Relaxed structures from a DFT study of an O vacancy holding one H in amorphous Ga-Zn oxide (Ga:Zn = 1:2)

They can include metastable forms and reference structures, such as a clean host or a free molecule. Learned potentials proposed many of the starting structures, and made any amorphous part.

A periodic cell (Ga24HO83Zn48, charge +1), relaxed in r2SCAN:
156
Lattice="12.5606 0 0 0 12.5606 0 0 0 12.5606" pbc="T T T"
O 3.076 3.362 0.142
O 4.512 5.863 0.109
Zn 7.911 7.348 0.225
Zn 5.349 0.266 0.436
Zn 4.098 9.886 0.383
O 12.066 3.758 0.664
Ga 5.982 4.857 0.716
H 2.018 10.802 0.752
Zn 1.362 4.271 0.866
O 9.437 8.3 0.962
Ga 8.122 11.685 0.994
O 0.315 0.28 1.071
Zn 1.08 9.486 1.137
O 3.666 0.937 1.2
Zn 2.97 6.472 1.349
O 6.936 0.475 1.437
Ga 11.379 11.771 1.395
O 11.718 9.952 1.531
O 6.892 6.212 1.642
Zn 12.537 2.048 1.662
O 7.228 10.256 1.729
Ga 3.626 2.685 1.846
O 3.829 8.078 1.802
Zn 2.352 12.186 1.816
O 5.486 3.522 1.886
O 9.66 12.148 1.878
Zn 5.69 7.713 2.049
O 4.165 10.758 2.097
Zn 11.097 4.468 2.176
O 1.689 2.829 2.345
Zn 10.287 7.339 2.285
O 1.927 5.534 2.704
O 1.193 8.757 2.941
Ga 5.811 10.521 2.877
O 11.296 2.6 3.024
Zn 8.18 9.142 2.978
O 11.529 6.196 3.066
O 9.286 4.541 3.159
Zn 3.078 9.24 3.169
Zn 6.857 0.81 3.314
Zn 7.824 5.85 3.342
Zn 12.047 9.69 3.442
Zn 9.439 2.705 3.595
Zn 0.77 6.935 3.567
O 6.088 8.818 3.63
O 11.795 11.725 3.564
O 3.798 3.289 3.712
Ga 2.125 4.019 3.749
O 8.858 7.485 3.684
O 2.291 12.33 3.722
Ga 5.603 3.657 3.771
Zn 9.808 11.935 3.901
O 8.77 1.084 4.24
O 5.976 11.792 4.189
O 8.705 10.423 4.387
O 6.442 5.116 4.495
O 6.161 2.108 4.554
Ga 0.711 12.181 4.601
Zn 12.188 2.663 4.702
Zn 10.263 5.625 4.655
Zn 3.939 11.841 4.66
O 3.583 9.883 4.88
O 11.29 9.008 4.998
O 1.32 3.622 5.308
O 1.065 6.749 5.443
Zn 9.406 8.563 5.395
Zn 5.102 8.765 5.42
O 11.162 4.107 5.5
O 4.482 6.941 5.535
O 0.336 1.121 5.602
Zn 7.287 10.997 5.605
Zn 7.941 1.408 5.909
O 0.942 10.825 5.893
Zn 0.274 5.129 5.994
Ga 5.881 5.95 6.081
O 9.877 6.744 6.169
Zn 5.057 1.785 6.262
Zn 2.734 6.839 6.317
Zn 2.354 9.714 6.378
Ga 11.898 10.046 6.356
O 4.266 12.559 6.414
Zn 1.879 1.938 6.596
O 5.88 10.065 6.747
O 10.982 11.637 6.664
O 7.051 7.066 7.034
O 8.808 9.524 7.021
O 8.108 12.294 6.976
O 3.535 2.669 7.051
O 8.63 4.346 7.058
O 6.769 2.064 7.214
Zn 11.831 0.72 7.3
Zn 10.524 3.868 7.314
O 5.509 4.613 7.319
Zn 11.31 7.144 7.506
O 2.99 8.432 7.492
Ga 9.43 11.166 7.543
Ga 8.639 6.163 7.555
Ga 4.957 11.431 7.666
O 12.113 5.325 7.812
O 11.92 8.945 7.825
O 2.595 5.461 7.912
Zn 7.184 9.044 7.882
O 10.648 2.089 8.01
Ga 7.102 3.773 7.992
Ga 3.873 4.113 8.113
O 1.021 1.003 8.182
Zn 7.432 0.915 8.788
O 9.846 6.817 8.78
Ga 0.998 5.364 8.942
Zn 3.098 7.402 9.028
O 6.14 12.042 8.998
O 7.466 5.39 9.13
O 3.629 11.383 9.073
O 10.194 10.966 9.244
Zn 1.811 12.066 9.189
Zn 6.387 6.91 9.361
Ga 11.592 9.728 9.465
O 7.285 2.837 9.601
Zn 0.851 2.181 9.716
O 6.766 8.752 9.688
Ga 10.162 2.076 9.806
O 1.282 7.033 9.784
O 4.057 3.731 9.896
O 0.666 10.546 9.854
O 4.566 6.679 9.989
O 8.967 0.718 10.064
O 0.928 4.028 10.179
Ga 4.853 12.067 10.316
O 9.816 3.768 10.458
Zn 5.654 2.871 10.646
Ga 10.117 6.883 10.562
Ga 8.127 4.509 10.675
O 10.713 8.664 10.696
O 1.746 0.681 10.849
O 11.729 1.854 10.777
Zn 1.762 9.338 10.775
Ga 9.604 11.743 10.825
O 4.867 1.151 11.197
Zn 11.64 3.988 11.311
Zn 3.299 4.784 11.304
O 11.559 5.995 11.318
Zn 6.773 9.823 11.281
O 8.661 6.204 11.458
Ga 0.595 6.828 11.513
O 3.396 8.779 11.537
Zn 0.004 0.255 11.602
Ga 4.699 7.455 11.64
Zn 3.035 1.637 11.821
O 6.73 4.072 11.841
O 8.235 11.038 11.82
O 5.254 11.112 11.851
O 11.068 11.584 11.961
O 0.519 8.534 12.154
O 1.883 5.847 12.369
O 6.145 8.275 12.473
Zn 10.905 9.19 12.505

A periodic cell (Ga24HO83Zn48, charge +1), relaxed in HSE06:
156
Lattice="12.5606 0 0 0 12.5606 0 0 0 12.5606" pbc="T T T"
O 3.073 3.361 0.146
O 4.517 5.865 0.109
Zn 7.915 7.337 0.219
Zn 5.361 0.281 0.42
Zn 4.083 9.911 0.365
O 12.067 3.759 0.667
Ga 5.986 4.859 0.714
H 2.018 10.795 0.76
Zn 1.36 4.271 0.872
O 9.445 8.274 0.948
Ga 8.12 11.688 0.996
O 0.293 0.281 1.074
Zn 1.058 9.471 1.138
O 3.676 0.945 1.198
O 6.937 0.474 1.438
Zn 2.973 6.463 1.35
Ga 11.368 11.762 1.372
O 11.706 9.953 1.533
O 6.888 6.214 1.636
Zn 12.533 2.052 1.669
O 7.229 10.263 1.734
Ga 3.629 2.691 1.839
O 3.824 8.076 1.787
Zn 2.37 12.197 1.835
O 5.491 3.527 1.882
O 9.661 12.151 1.867
Zn 5.688 7.729 2.019
O 4.162 10.759 2.092
Zn 11.092 4.469 2.176
O 1.692 2.819 2.343
Zn 10.263 7.339 2.306
O 1.92 5.52 2.692
O 1.192 8.754 2.943
Ga 5.806 10.527 2.867
O 11.296 2.607 3.031
Zn 8.154 9.154 3.012
O 11.523 6.193 3.062
O 9.279 4.545 3.157
Zn 3.078 9.242 3.152
Zn 6.852 0.807 3.319
Zn 7.814 5.848 3.337
Zn 12.069 9.713 3.452
Zn 9.438 2.703 3.566
Zn 0.765 6.925 3.562
O 6.079 8.825 3.613
O 11.797 11.727 3.577
O 3.8 3.309 3.686
Ga 2.124 4.012 3.739
O 8.841 7.489 3.688
O 2.286 12.326 3.738
Ga 5.602 3.658 3.763
Zn 9.806 11.943 3.885
O 8.76 1.093 4.232
O 5.973 11.786 4.183
O 8.705 10.437 4.39
O 6.149 2.114 4.547
O 6.434 5.112 4.494
Ga 0.707 12.182 4.613
Zn 12.191 2.664 4.708
Zn 10.273 5.612 4.656
Zn 3.941 11.832 4.67
O 3.581 9.875 4.871
O 11.291 9.022 4.999
O 1.33 3.611 5.296
O 1.088 6.722 5.425
Zn 9.418 8.557 5.401
Zn 5.1 8.765 5.409
O 11.175 4.107 5.508
O 4.497 6.94 5.549
O 0.334 1.119 5.607
Zn 7.29 10.997 5.612
Zn 7.95 1.403 5.913
O 0.935 10.817 5.891
Zn 0.296 5.114 6.004
Ga 5.888 5.943 6.085
O 9.88 6.737 6.168
Zn 5.065 1.792 6.268
Zn 2.743 6.83 6.32
O 4.278 0 6.414
Zn 2.35 9.702 6.36
Ga 11.893 10.05 6.361
Zn 1.884 1.936 6.606
O 5.872 10.068 6.748
O 10.988 11.634 6.696
O 7.059 7.056 7.032
O 8.799 9.533 7.012
O 8.117 12.294 6.975
O 3.54 2.676 7.055
O 8.634 4.349 7.065
O 6.781 2.072 7.21
Zn 11.836 0.726 7.309
Zn 10.529 3.872 7.316
O 5.516 4.611 7.323
Zn 11.307 7.142 7.511
O 2.965 8.423 7.491
Ga 9.428 11.162 7.547
Ga 8.642 6.161 7.551
Ga 4.961 11.439 7.667
O 12.133 5.336 7.811
O 11.906 8.95 7.826
O 2.603 5.455 7.921
Zn 7.177 9.036 7.871
O 10.656 2.099 8.023
Ga 7.109 3.775 7.994
Ga 3.882 4.113 8.117
O 1.027 1.007 8.187
Zn 7.433 0.92 8.787
O 9.846 6.802 8.779
Ga 1.006 5.367 8.947
Zn 3.111 7.389 9.02
O 6.138 12.05 8.994
O 7.469 5.384 9.133
O 3.635 11.402 9.068
Zn 1.807 12.067 9.207
O 10.171 10.951 9.251
Zn 6.404 6.91 9.385
Ga 11.581 9.732 9.463
O 7.284 2.837 9.598
Zn 0.843 2.177 9.725
O 6.793 8.753 9.686
Ga 10.16 2.077 9.811
O 1.298 7.026 9.795
O 4.066 3.742 9.898
O 0.656 10.54 9.85
O 4.58 6.7 9.999
O 8.975 0.716 10.058
O 0.922 4.03 10.17
Ga 4.856 12.075 10.308
O 9.807 3.757 10.476
Zn 5.66 2.879 10.646
Ga 10.118 6.881 10.556
Ga 8.128 4.508 10.676
O 10.721 8.656 10.689
O 11.723 1.856 10.779
Zn 1.732 9.318 10.781
Ga 9.596 11.743 10.825
O 1.741 0.688 10.858
O 4.869 1.154 11.189
Zn 11.634 3.987 11.315
Zn 3.304 4.782 11.315
O 11.558 5.994 11.308
Zn 6.773 9.827 11.276
O 8.661 6.204 11.443
Ga 0.595 6.812 11.512
O 3.388 8.786 11.533
Zn 12.556 0.272 11.616
Ga 4.686 7.465 11.651
Zn 3.044 1.634 11.824
O 6.739 4.074 11.846
O 5.251 11.12 11.838
O 8.23 11.051 11.823
O 11.059 11.588 11.954
O 0.509 8.512 12.16
O 1.883 5.844 12.37
O 6.144 8.273 12.466
Zn 10.898 9.168 12.507

A periodic cell (Ga24HO83Zn48, net moment 1 μB), relaxed in r2SCAN:
156
Lattice="12.5606 0 0 0 12.5606 0 0 0 12.5606" pbc="T T T"
O 2.878 3.348 0.178
Zn 7.738 7.469 0.262
Zn 4.577 9.785 0.45
Zn 5.451 0.524 0.56
O 11.971 3.709 0.597
Ga 5.937 4.938 0.667
H 1.96 10.85 0.815
Zn 1.221 4.342 0.852
O 0.206 0.297 0.992
O 9.349 8.334 0.964
Ga 8.085 11.659 1.092
Zn 2.99 6.53 1.186
Zn 1.054 9.505 1.179
O 3.668 0.99 1.321
Ga 11.37 11.767 1.492
O 7.005 0.51 1.603
Zn 12.558 2.037 1.646
O 11.689 9.918 1.594
O 6.831 6.253 1.665
O 5.347 3.611 1.798
O 7.195 10.206 1.802
Ga 3.422 2.765 1.933
Zn 2.622 11.998 1.885
O 9.635 12.076 1.985
Zn 11.012 4.371 2.147
Zn 10.269 7.335 2.202
O 4.178 10.553 2.174
O 3.909 7.72 2.285
O 1.804 5.493 2.37
O 1.568 2.872 2.507
O 11.246 2.532 2.994
O 11.475 6.152 2.989
Zn 5.567 7.18 2.969
O 1.199 8.731 2.968
Zn 8.195 9.123 3.048
Ga 5.822 10.428 3.004
O 9.278 4.473 3.23
Zn 7.926 5.811 3.251
Zn 0.741 6.88 3.29
Zn 3.087 9.114 3.338
Zn 6.963 0.883 3.517
Zn 12.044 9.657 3.501
O 11.815 11.689 3.57
O 3.707 3.588 3.701
Ga 5.521 3.804 3.654
O 8.921 7.453 3.695
O 2.341 12.316 3.74
Zn 9.496 2.681 3.84
Ga 2.018 4.297 3.847
O 6.192 8.798 3.873
Zn 9.838 11.926 4.002
O 6.037 11.801 4.2
O 6.246 5.429 4.286
O 8.861 1.058 4.545
O 6.155 2.331 4.461
O 8.751 10.386 4.492
Zn 12.296 2.55 4.577
Ga 0.754 12.116 4.603
Zn 10.328 5.627 4.661
Zn 3.965 11.869 4.707
O 1.438 5.97 4.891
O 3.617 9.927 4.99
O 11.398 8.895 5.075
O 1.348 3.403 5.352
O 11.144 3.989 5.425
Zn 9.479 8.539 5.418
O 0.313 1.027 5.595
Zn 5.13 8.861 5.584
Zn 7.315 11.118 5.635
O 4.492 7.05 5.692
O 0.978 10.761 5.85
Zn 0.312 4.897 6.044
Ga 5.891 5.992 6.086
Zn 2.649 6.731 6.146
Zn 5.26 1.893 6.195
O 9.939 6.707 6.21
O 4.481 0.128 6.326
Ga 11.992 9.991 6.412
Zn 8.661 1.358 6.477
Zn 1.948 1.9 6.582
Zn 2.527 9.94 6.678
O 10.999 11.565 6.683
O 5.959 10.147 6.809
O 7.08 7.078 7.033
O 3.642 2.588 7.093
O 8.629 4.381 7.056
O 8.986 9.369 7.133
O 6.978 2.038 7.172
Zn 10.498 3.852 7.245
O 5.533 4.577 7.229
O 8.135 12.149 7.187
Zn 11.86 0.66 7.278
O 2.257 8.182 7.278
Ga 8.662 6.18 7.583
Zn 11.304 7.171 7.613
Ga 9.51 11.036 7.636
Ga 4.885 11.49 7.63
O 12.087 5.288 7.744
O 10.318 1.942 7.789
O 2.518 5.348 7.837
Zn 7.26 9.098 7.845
O 11.914 8.965 7.934
Ga 7.113 3.757 7.973
Ga 3.874 4.091 8.071
O 1.026 0.989 8.155
O 3.236 10.917 8.238
Zn 2.922 7.433 8.833
Zn 7.252 0.897 8.866
Ga 0.965 5.299 8.921
O 9.862 6.748 8.854
O 7.42 5.417 9.125
O 5.815 12.159 9.091
Zn 1.951 12.044 9.176
Zn 6.374 6.991 9.265
O 10.272 11.013 9.331
O 7.22 2.855 9.599
Ga 11.654 9.756 9.581
Ga 10.03 2.025 9.712
Zn 0.801 2.115 9.713
O 1.175 6.966 9.717
O 6.907 8.797 9.651
O 4.503 6.987 9.755
O 4.074 3.859 9.881
O 0.686 10.625 10.02
O 8.832 0.696 10.096
O 0.784 3.967 10.15
O 9.781 3.749 10.365
Ga 4.65 12.197 10.53
O 11.614 1.658 10.57
Ga 10.062 6.936 10.646
Zn 5.623 2.972 10.685
Ga 8.113 4.575 10.673
O 10.7 8.686 10.75
O 1.719 0.687 10.836
Ga 9.578 11.776 10.878
Zn 1.839 9.526 11.011
Zn 6.794 9.938 11.168
Zn 11.562 4.019 11.257
Zn 3.177 4.723 11.309
O 4.877 1.319 11.382
O 11.501 6.023 11.383
O 8.591 6.256 11.514
Ga 0.546 6.884 11.461
Ga 4.658 7.503 11.496
Zn 12.52 0.143 11.554
O 3.368 8.798 11.821
Zn 2.962 1.579 11.946
O 6.769 4.098 11.868
O 8.247 11.04 11.902
O 5.386 11.252 11.958
O 11.006 11.492 12.027
O 1.86 5.878 12.25
O 0.523 8.559 12.174
O 6.064 8.406 12.309
O 4.507 5.894 12.47
Zn 10.771 9.332 12.539

A periodic cell (Ga24HO83Zn48, net moment 1 μB), relaxed in HSE06:
156
Lattice="12.5606 0 0 0 12.5606 0 0 0 12.5606" pbc="T T T"
O 2.892 3.346 0.173
Zn 7.734 7.45 0.26
Zn 4.583 9.811 0.429
Zn 5.465 0.542 0.549
O 11.971 3.714 0.591
Ga 5.944 4.936 0.67
Zn 1.227 4.333 0.837
H 1.946 10.845 0.838
O 0.171 0.296 0.979
O 9.315 8.342 0.988
Ga 8.08 11.671 1.092
Zn 2.992 6.508 1.194
Zn 1.014 9.483 1.184
O 3.679 0.993 1.317
Ga 11.366 11.754 1.495
O 7.016 0.53 1.597
Zn 12.546 2.039 1.631
O 11.661 9.902 1.603
O 6.825 6.249 1.671
O 5.36 3.614 1.796
O 7.19 10.229 1.808
Ga 3.418 2.761 1.922
Zn 2.648 11.999 1.905
O 9.634 12.076 1.978
Zn 11.015 4.377 2.146
Zn 10.256 7.348 2.218
O 4.181 10.542 2.17
O 3.892 7.698 2.305
O 1.787 5.482 2.364
O 1.568 2.866 2.487
O 11.246 2.539 2.988
O 11.469 6.158 2.984
Zn 5.56 7.186 2.964
O 1.189 8.723 2.974
Zn 8.192 9.13 3.045
Ga 5.818 10.427 3.004
O 9.273 4.474 3.219
Zn 7.916 5.806 3.257
Zn 0.74 6.867 3.297
Zn 3.08 9.113 3.331
Zn 6.949 0.878 3.518
Zn 12.066 9.671 3.523
Ga 5.516 3.799 3.649
O 11.817 11.687 3.572
O 3.704 3.596 3.667
O 8.911 7.449 3.701
Zn 9.487 2.671 3.791
Ga 2.017 4.289 3.83
O 2.338 12.313 3.755
O 6.189 8.801 3.864
Zn 9.827 11.928 3.987
O 6.033 11.795 4.197
O 6.249 5.408 4.297
O 8.854 1.065 4.534
O 6.136 2.328 4.455
O 8.749 10.386 4.487
Zn 12.287 2.552 4.577
Ga 0.75 12.117 4.61
Zn 10.323 5.627 4.658
Zn 3.965 11.859 4.721
O 1.462 5.958 4.885
O 3.614 9.919 4.989
O 11.394 8.909 5.091
O 1.351 3.395 5.33
O 11.16 4.005 5.421
Zn 9.48 8.543 5.421
O 0.301 1.026 5.589
Zn 5.128 8.86 5.578
Zn 7.313 11.109 5.638
O 4.514 7.04 5.691
O 0.967 10.754 5.847
Zn 0.328 4.893 6.034
Ga 5.904 5.982 6.091
Zn 2.671 6.724 6.14
Zn 5.266 1.891 6.203
O 9.936 6.709 6.215
O 4.49 0.126 6.33
Ga 11.986 9.996 6.429
Zn 8.659 1.359 6.469
Zn 1.95 1.912 6.579
Zn 2.517 9.931 6.682
O 11.008 11.565 6.719
O 5.951 10.146 6.812
O 7.082 7.066 7.05
O 3.648 2.601 7.085
O 8.636 4.392 7.064
O 8.972 9.386 7.127
O 6.987 2.05 7.175
Zn 10.504 3.862 7.234
O 5.545 4.583 7.248
O 8.142 12.153 7.177
Zn 11.861 0.674 7.281
O 2.293 8.168 7.278
Ga 8.67 6.185 7.592
Zn 11.304 7.177 7.615
Ga 9.507 11.04 7.641
Ga 4.877 11.488 7.63
O 12.101 5.298 7.728
O 10.317 1.957 7.79
O 2.521 5.329 7.847
Zn 7.254 9.102 7.849
Ga 7.128 3.764 7.98
O 11.915 8.974 7.953
O 1.032 1.01 8.144
Ga 3.884 4.087 8.077
O 3.227 10.93 8.23
Zn 2.925 7.396 8.837
Zn 7.248 0.899 8.858
Ga 0.959 5.285 8.917
O 9.871 6.746 8.863
O 7.439 5.415 9.137
O 5.808 12.162 9.083
Zn 1.937 12.059 9.163
Zn 6.374 6.983 9.258
O 10.242 10.995 9.343
O 7.228 2.86 9.598
Ga 11.643 9.767 9.596
Ga 10.027 2.017 9.711
Zn 0.774 2.095 9.731
O 1.184 6.941 9.714
O 6.91 8.791 9.652
O 4.513 6.976 9.771
O 4.08 3.856 9.883
O 0.665 10.653 10.033
O 8.824 0.697 10.089
O 0.728 3.955 10.128
O 9.784 3.729 10.39
O 11.595 1.571 10.536
Ga 4.663 12.197 10.531
Ga 10.072 6.947 10.65
Zn 5.638 2.977 10.683
Ga 8.125 4.574 10.679
O 1.726 0.69 10.837
O 10.709 8.688 10.77
Ga 9.572 11.789 10.877
Zn 1.842 9.56 11.021
Zn 6.807 9.932 11.172
Zn 11.551 4.057 11.262
Zn 3.216 4.734 11.323
O 4.89 1.321 11.372
O 11.509 6.048 11.395
Zn 12.524 0.102 11.546
O 8.612 6.251 11.52
Ga 0.564 6.885 11.455
Ga 4.664 7.516 11.499
O 3.397 8.83 11.79
Zn 2.979 1.578 11.935
O 6.778 4.109 11.871
O 8.254 11.046 11.909
O 5.41 11.267 11.954
O 10.982 11.468 12.033
O 1.868 5.871 12.242
O 0.571 8.553 12.157
O 6.071 8.406 12.309
O 4.521 5.905 12.477
Zn 10.674 9.383 12.548

A periodic cell (Ga24HO83Zn48, charge -1), relaxed in r2SCAN:
156
Lattice="12.5606 0 0 0 12.5606 0 0 0 12.5606" pbc="T T T"
O 2.892 3.361 0.19
Zn 7.729 7.512 0.242
Zn 4.604 9.843 0.399
Zn 5.485 0.524 0.487
O 11.964 3.709 0.603
Ga 5.939 4.957 0.661
Zn 1.22 4.329 0.828
H 1.933 10.868 0.856
O 0.164 0.306 1.034
O 9.35 8.343 0.963
Ga 8.072 11.648 1.081
Zn 2.983 6.515 1.179
Zn 1.043 9.505 1.174
O 3.707 0.99 1.335
Ga 11.351 11.76 1.517
O 7.011 0.515 1.586
O 11.677 9.911 1.6
Zn -0.001 2.048 1.669
O 6.839 6.271 1.654
O 5.365 3.631 1.798
O 7.185 10.198 1.8
Ga 3.436 2.76 1.932
Zn 2.667 12 1.898
O 9.612 12.053 1.999
Zn 11.013 4.373 2.156
Zn 10.27 7.349 2.203
O 4.171 10.519 2.157
O 3.885 7.639 2.349
O 1.78 5.466 2.356
O 1.582 2.847 2.517
O 11.248 2.542 3.02
O 11.466 6.154 2.992
Zn 5.573 7.165 2.978
O 1.191 8.713 2.955
Ga 5.806 10.415 3
Zn 8.19 9.128 3.053
O 9.277 4.47 3.24
Zn 7.933 5.814 3.234
Zn 0.745 6.862 3.279
Zn 3.082 9.091 3.315
Zn 6.958 0.885 3.497
Zn 12.059 9.653 3.515
O 11.798 11.687 3.576
O 3.714 3.596 3.695
Ga 5.529 3.808 3.652
O 8.92 7.454 3.694
O 2.35 12.326 3.75
Ga 2.01 4.271 3.84
Zn 9.498 2.682 3.867
O 6.196 8.789 3.867
Zn 9.823 11.922 4.014
O 6.037 11.801 4.177
O 6.257 5.433 4.284
O 6.171 2.337 4.457
O 8.745 10.377 4.504
O 8.86 1.056 4.561
Zn 12.293 2.527 4.609
Ga 0.751 12.113 4.59
Zn 10.334 5.622 4.666
Zn 3.965 11.866 4.732
O 1.437 5.937 4.873
O 3.636 9.915 4.947
O 11.384 8.876 5.072
O 1.355 3.378 5.362
O 11.145 3.982 5.437
Zn 9.471 8.53 5.42
O 0.319 1.002 5.618
Zn 5.135 8.855 5.581
Zn 7.301 11.136 5.627
O 4.499 7.045 5.718
O 0.963 10.694 5.755
Zn 0.325 4.878 6.052
Ga 5.906 5.99 6.086
Zn 2.657 6.687 6.132
Zn 5.282 1.882 6.197
O 9.941 6.696 6.215
O 4.543 0.111 6.33
Ga 11.993 9.97 6.408
Zn 8.682 1.344 6.508
Zn 1.956 1.878 6.619
Zn 2.515 9.903 6.615
O 11.023 11.555 6.697
O 5.98 10.133 6.788
O 7.096 7.08 7.018
O 3.66 2.579 7.087
O 8.635 4.377 7.074
O 9.024 9.348 7.15
O 6.99 2.025 7.186
O 5.545 4.566 7.214
O 2.186 8.144 7.22
O 8.149 12.129 7.176
Zn 11.903 0.626 7.33
Zn 10.506 3.85 7.261
Ga 8.663 6.179 7.593
Zn 11.309 7.171 7.615
Ga 9.524 11.025 7.638
Ga 4.889 11.459 7.65
O 12.094 5.286 7.744
O 10.323 1.935 7.795
O 2.519 5.327 7.81
Zn 7.278 9.104 7.826
O 11.918 8.963 7.941
Ga 7.116 3.748 7.977
Ga 3.883 4.085 8.062
O 3.229 10.844 8.127
O 1.064 0.971 8.191
Zn 2.902 7.499 8.799
Zn 7.191 0.875 8.899
Ga 0.981 5.307 8.914
O 9.87 6.737 8.858
O 7.399 5.436 9.122
O 5.808 12.105 9.125
Zn 6.359 7.017 9.262
O 10.287 11.024 9.334
Zn 2.128 12.038 9.335
O 7.218 2.859 9.602
O 6.942 8.807 9.636
Ga 11.681 9.773 9.587
Zn 0.792 2.124 9.717
Ga 9.984 2.05 9.71
O 1.184 6.975 9.704
O 4.482 7.063 9.736
O 4.102 3.9 9.871
O 0.703 10.635 10.023
O 8.815 0.697 10.094
O 0.811 3.985 10.149
O 9.758 3.786 10.346
Ga 4.47 12.156 10.498
O 11.569 1.753 10.591
Ga 10.075 6.942 10.648
Zn 5.624 2.963 10.695
Ga 8.101 4.609 10.671
O 10.709 8.694 10.744
O 1.616 0.793 10.931
Ga 9.571 11.779 10.874
Zn 1.872 9.587 11.038
Zn 6.755 10.001 11.102
Zn 11.563 3.995 11.245
Zn 3.166 4.715 11.298
O 4.872 1.326 11.362
O 11.513 6.019 11.374
Ga 0.553 6.899 11.448
O 8.593 6.282 11.513
Ga 4.642 7.519 11.497
Zn 12.46 0.224 11.602
O 6.772 4.115 11.867
O 3.347 8.786 11.887
O 8.258 11.02 11.898
O 5.409 11.287 11.93
Zn 2.983 1.572 11.953
O 10.994 11.516 12.034
O 1.858 5.881 12.239
O 0.521 8.571 12.163
O 6.062 8.426 12.275
O 4.508 5.901 12.454
Zn 10.765 9.347 12.532

A periodic cell (Ga24HO83Zn48, charge -1), relaxed in HSE06:
156
Lattice="12.5606 0 0 0 12.5606 0 0 0 12.5606" pbc="T T T"
O 2.913 3.366 0.186
Zn 7.727 7.495 0.24
Zn 4.608 9.864 0.384
Zn 5.494 0.532 0.474
O 11.966 3.715 0.596
Ga 5.948 4.955 0.665
Zn 1.23 4.322 0.811
H 1.921 10.863 0.877
O 0.134 0.3 1.03
O 9.316 8.354 0.988
Ga 8.068 11.66 1.083
Zn 2.986 6.495 1.183
Zn 1.001 9.485 1.175
O 3.715 0.994 1.332
Ga 11.348 11.747 1.531
O 7.02 0.534 1.577
O 11.65 9.895 1.611
Zn 12.549 2.049 1.652
O 6.836 6.267 1.661
O 5.38 3.634 1.798
O 7.18 10.221 1.806
Ga 3.436 2.757 1.919
Zn 2.682 12.007 1.914
O 9.61 12.055 1.996
Zn 11.019 4.378 2.154
Zn 10.261 7.364 2.219
O 4.174 10.513 2.153
O 1.767 5.456 2.348
O 3.872 7.62 2.363
O 1.584 2.843 2.494
O 11.252 2.548 3.012
O 11.462 6.16 2.987
Zn 5.568 7.17 2.971
O 1.183 8.705 2.958
Zn 8.188 9.134 3.049
Ga 5.803 10.414 2.999
O 9.273 4.473 3.228
Zn 7.926 5.812 3.242
Zn 0.746 6.849 3.284
Zn 3.076 9.092 3.301
Zn 6.941 0.881 3.493
Zn 12.084 9.666 3.539
Ga 5.526 3.804 3.648
O 11.799 11.684 3.58
O 3.713 3.603 3.661
O 8.912 7.452 3.7
Zn 9.494 2.675 3.823
Ga 2.01 4.262 3.821
O 2.346 12.32 3.764
O 6.194 8.79 3.856
Zn 9.811 11.925 4.005
O 6.034 11.795 4.172
O 6.259 5.415 4.294
O 6.153 2.334 4.45
O 8.741 10.378 4.5
O 8.855 1.065 4.551
Zn 12.287 2.527 4.608
Ga 0.747 12.113 4.601
Zn 10.33 5.623 4.664
Zn 3.963 11.853 4.745
O 1.461 5.923 4.866
O 3.633 9.904 4.942
O 11.38 8.89 5.088
O 1.358 3.368 5.338
O 11.157 3.992 5.431
Zn 9.472 8.534 5.424
O 0.306 1 5.614
Zn 5.134 8.852 5.571
Zn 7.298 11.128 5.629
O 4.52 7.034 5.72
O 0.95 10.682 5.749
Zn 0.34 4.87 6.039
Ga 5.918 5.979 6.092
Zn 2.678 6.673 6.128
Zn 5.288 1.879 6.203
O 9.939 6.697 6.22
O 4.556 0.107 6.33
Ga 11.986 9.974 6.427
Zn 8.678 1.345 6.501
Zn 1.957 1.89 6.621
Zn 2.503 9.884 6.611
O 11.032 11.555 6.731
O 5.974 10.129 6.788
O 7.098 7.068 7.034
O 3.666 2.591 7.077
O 8.642 4.387 7.082
O 9.013 9.362 7.147
O 6.997 2.036 7.19
Zn 10.512 3.859 7.249
O 5.556 4.572 7.234
O 2.211 8.123 7.22
O 8.157 12.131 7.165
Zn 11.904 0.639 7.335
Ga 8.672 6.182 7.602
Zn 11.309 7.178 7.618
Ga 9.522 11.029 7.644
Ga 4.88 11.454 7.649
O 12.106 5.295 7.723
O 10.32 1.949 7.797
O 2.519 5.304 7.819
Zn 7.272 9.109 7.83
Ga 7.13 3.754 7.985
O 11.92 8.973 7.961
Ga 3.893 4.08 8.068
O 3.22 10.848 8.101
O 1.068 0.992 8.184
Zn 2.903 7.463 8.804
Zn 7.183 0.875 8.893
Ga 0.972 5.291 8.908
O 9.881 6.735 8.868
O 7.418 5.436 9.133
O 5.803 12.102 9.116
Zn 6.36 7.011 9.253
O 10.259 11.01 9.346
Zn 2.128 12.055 9.326
O 7.229 2.864 9.602
O 6.938 8.803 9.635
Ga 11.673 9.785 9.605
Ga 9.977 2.043 9.71
Zn 0.754 2.103 9.74
O 1.191 6.947 9.699
O 4.491 7.047 9.748
O 4.107 3.894 9.873
O 0.68 10.669 10.039
O 8.802 0.697 10.088
O 0.738 3.973 10.125
O 9.762 3.767 10.37
Ga 4.47 12.152 10.495
O 11.541 1.663 10.569
Zn 5.639 2.966 10.694
Ga 8.115 4.611 10.677
Ga 10.086 6.955 10.653
O 10.716 8.7 10.767
O 1.61 0.809 10.95
Ga 9.565 11.795 10.874
Zn 1.88 9.633 11.049
Zn 6.766 9.999 11.106
Zn 11.55 4.035 11.25
Zn 3.215 4.733 11.314
O 4.885 1.329 11.354
O 11.521 6.047 11.39
Ga 0.572 6.902 11.441
O 8.614 6.279 11.518
Ga 4.653 7.533 11.497
Zn 12.464 0.18 11.598
Zn 3.002 1.579 11.936
O 6.782 4.125 11.869
O 3.377 8.813 11.857
O 8.266 11.026 11.906
O 5.427 11.298 11.925
O 10.968 11.493 12.044
O 0.576 8.57 12.139
O 1.869 5.875 12.228
O 6.073 8.426 12.274
O 4.526 5.915 12.462
Zn 10.661 9.406 12.541
